Relaxed structures from a DFT study of the aqueous cleavage of the Si-N bond of Si(NH2)2F-NHSiH3 (a cluster model of silicon nitride) by water; 2 further explicit waters

They can include metastable forms and fragments. Learned potentials proposed many of the starting structures.

The reactants' complex (1 F, 14 H, 3 N, 3 O and 2 Si atoms, singlet), relaxed in B3LYP-D4 in a continuum of water:
23
pbc="F F F"
N -1.516 -0.107 1.457
Si -0.068 0.752 1.131
N -0.474 2 0.026
F 0.55 1.383 2.508
N 1.197 -0.241 0.589
Si 2.744 -0.579 1.292
O 0.284 -1.548 -2.024
O -0.592 1.03 -2.657
O -2.039 -2.067 -0.553
H -1.909 -1.347 0.117
H -1.474 -0.799 2.208
H 0.248 2.7 -0.154
H -1.365 2.48 0.169
H 0.006 1.604 -3.158
H 2.625 -1.192 2.641
H 3.571 0.647 1.44
H 3.443 -1.528 0.392
H -2.374 0.438 1.561
H -0.57 1.385 -1.731
H -2.815 -1.796 -1.065
H 0.052 -0.651 -2.352
H 1.006 -0.737 -0.293
H -0.531 -1.828 -1.548

The products' complex (1 F, 14 H, 3 N, 3 O and 2 Si atoms, singlet), relaxed in B3LYP-D4 in a continuum of water:
23
pbc="F F F"
N -0.352 -1.856 0.724
Si 0.117 -0.947 -0.966
N 0.489 -0.112 -2.718
F -1.095 -1.925 -1.759
N 0.037 2.264 1.15
Si -0.139 1.968 2.842
O 1.335 -0.01 -0.197
O -1.114 0.262 -0.653
O 1.304 -2.18 -1.308
H 0.451 -2.362 1.106
H -1.106 -2.537 0.604
H -0.029 -0.558 -3.481
H 1.483 -0.176 -2.955
H 0.263 3.21 0.841
H -1.301 2.638 3.496
H 1.088 2.431 3.537
H -0.305 0.504 3.026
H -0.66 -1.193 1.441
H 0.238 0.88 -2.726
H 0.921 -2.92 -1.797
H 1.007 0.796 0.247
H -0.648 1.833 0.518
H -1.984 -0.01 -0.972

An intermediate (1 F, 14 H, 3 N, 3 O and 2 Si atoms, singlet), relaxed in B3LYP-D4 in a continuum of water:
23
pbc="F F F"
N 0.045 1.975 -0.065
Si 1.087 0.35 -0.493
N 0.042 0.07 -1.869
F 2.021 -1.054 -0.867
N 0.681 -0.316 1.058
Si 1.071 -1.897 1.627
O -2.727 1.11 0.567
O 2.414 1.376 -0.642
O -2.243 -1.187 -0.878
H 0.432 2.461 0.75
H -0.946 1.765 0.152
H -1.391 -0.807 -1.243
H -0.41 0.866 -2.318
H 3.234 0.913 -0.866
H 2.53 -2.13 1.793
H 0.438 -2.045 2.965
H 0.547 -2.986 0.761
H 0.053 2.657 -0.829
H 0.415 -0.545 -2.589
H -1.967 -1.935 -0.327
H -2.785 0.904 1.511
H 0.079 0.221 1.679
H -2.62 0.233 0.121

An intermediate (1 F, 14 H, 3 N, 3 O and 2 Si atoms, singlet), relaxed in B3LYP-D4 in a continuum of water:
23
pbc="F F F"
N 1.652 0.053 0.625
Si -0.013 0.16 1.167
N -0.524 -0.439 2.697
F 0.116 1.774 1.676
N -1.182 0.55 -0.054
Si -1.73 2.126 -0.48
O 1.722 0.261 -2.129
O 0.3 -2.052 -2.032
O -0.134 -1.803 0.551
H 2.263 0.764 1.026
H 2.107 -0.854 0.728
H -0.429 -1.415 2.96
H -0.462 0.172 3.507
H -1.545 -0.203 -0.634
H -2.674 1.972 -1.62
H -2.456 2.822 0.616
H -0.637 3.035 -0.92
H 1.703 0.28 -1.122
H 1.164 1.004 -2.406
H 0.833 -1.23 -2.199
H 0.878 -2.791 -2.277
H -0.982 -2.231 0.751
H 0.031 -1.955 -0.433

An intermediate (1 F, 14 H, 3 N, 3 O and 2 Si atoms, singlet), relaxed in B3LYP-D4 in a continuum of water:
23
pbc="F F F"
N -1.581 -1.924 -1.76
Si -0.265 -0.761 -0.889
N 0.8 -0.977 -2.201
F -1.402 0.438 -0.966
N 0.951 0.528 -0.041
Si 0.761 2.276 -0.397
O -0.681 1.785 3.484
O -0.384 -1.681 0.463
O 0.441 -0.348 2.468
H -1.244 -2.887 -1.864
H -2.439 -1.979 -1.203
H 1.722 -0.557 -2.265
H 0.612 -1.592 -2.987
H 1.92 0.24 -0.226
H -0.422 2.767 0.332
H 0.621 2.454 -1.857
H 1.981 2.966 0.08
H -1.857 -1.603 -2.694
H -1.333 1.475 4.129
H 1.236 -0.656 2.926
H -0.035 -1.253 1.334
H 0.841 0.35 1.011
H -0.245 0.943 3.127

An intermediate (1 F, 14 H, 3 N, 3 O and 2 Si atoms, singlet), relaxed in B3LYP-D4 in a continuum of water:
23
pbc="F F F"
N -0.698 -1.126 -2.119
Si 0.419 -0.405 -0.654
N 1.224 -1.91 -0.521
F 1.037 0.65 -1.776
N 1.743 0.414 0.637
Si 1.193 2.011 1.258
O -2.89 1.25 -0.958
O -0.823 0.132 0.191
O -1.279 -0.796 2.601
H -1.328 -0.398 -2.469
H -0.168 -1.473 -2.925
H 1.936 -2.114 0.174
H 0.912 -2.754 -0.994
H -2.103 0.8 -0.51
H 2.402 2.722 1.742
H 0.583 2.785 0.163
H 0.273 1.788 2.386
H -1.297 -1.894 -1.8
H -3.595 0.587 -0.947
H -0.993 -0.097 3.207
H 2.671 0.482 0.202
H 1.867 -0.228 1.43
H -1.088 -0.428 1.682
